Relaxed structures: Fm-3m Co2FeAl(110) on P-42m AgIn5Se8(001)

3 cells of Co2FeAl(110) on 2 of AgIn5Se8(001), with [001] along [010]; the film is strained by +2.9% and −2.9% in the plane and +0.0% along its normal. The learned potential PET-MAD placed the film on the substrate, for up to three pairs of terminations. DFT then relaxed up to 6 Å on each side of the interface, with the rest of the substrate held and the rest of the film rigid, and the same atoms of each slab alone.

The strained slab of Fm-3m Co2FeAl(110) alone (18 Al, 36 Co and 18 Fe atoms), relaxed in r2SCAN+rVV10:
72
Lattice="0 5.8092 0 -11.6184 0 0 0 0 23.04" pbc="T T F"
Al -10.992 0.392 6.507
Al -7.119 0.392 6.507
Al -3.246 0.392 6.507
Co -9.055 1.855 6.559
Co -5.183 1.855 6.559
Co -1.31 1.855 6.559
Fe -10.992 3.296 6.644
Fe -7.119 3.296 6.644
Fe -3.246 3.296 6.644
Co -9.055 4.738 6.559
Co -5.183 4.738 6.559
Co -1.31 4.738 6.559
Fe -9.055 0.392 8.521
Fe -5.183 0.392 8.521
Fe -1.31 0.392 8.521
Co -10.992 1.838 8.539
Co -7.119 1.838 8.539
Co -3.246 1.838 8.539
Co -10.992 4.755 8.539
Co -7.119 4.755 8.539
Co -3.246 4.755 8.539
Al -9.055 3.297 8.563
Al -5.183 3.297 8.563
Al -1.31 3.297 8.563
Al -10.992 0.392 10.537
Al -7.119 0.392 10.537
Al -3.246 0.392 10.537
Co -9.055 1.843 10.527
Co -5.182 1.843 10.527
Co -1.31 1.843 10.527
Fe -10.992 3.296 10.535
Fe -7.119 3.296 10.535
Fe -3.246 3.296 10.535
Co -9.055 4.75 10.527
Co -5.182 4.75 10.527
Co -1.31 4.75 10.527
Fe -9.055 0.392 12.518
Fe -5.182 0.392 12.518
Fe -1.31 0.392 12.518
Co -10.992 1.844 12.518
Co -7.119 1.844 12.518
Co -3.246 1.844 12.518
Al -9.055 3.296 12.518
Al -5.182 3.296 12.518
Al -1.31 3.296 12.518
Co -10.992 4.748 12.518
Co -7.119 4.748 12.518
Co -3.246 4.748 12.518
Al -10.992 0.392 14.513
Al -7.119 0.392 14.513
Al -3.246 0.392 14.513
Co -9.055 1.844 14.513
Co -5.182 1.844 14.513
Co -1.31 1.844 14.513
Fe -10.992 3.296 14.513
Fe -7.119 3.296 14.513
Fe -3.246 3.296 14.513
Co -9.055 4.748 14.513
Co -5.182 4.748 14.513
Co -1.31 4.748 14.513
Fe -9.055 0.392 16.509
Fe -5.182 0.392 16.509
Fe -1.31 0.392 16.509
Co -10.992 1.844 16.509
Co -7.119 1.844 16.509
Co -3.246 1.844 16.509
Al -9.055 3.296 16.509
Al -5.182 3.296 16.509
Al -1.31 3.296 16.509
Co -10.992 4.748 16.509
Co -7.119 4.748 16.509
Co -3.246 4.748 16.509
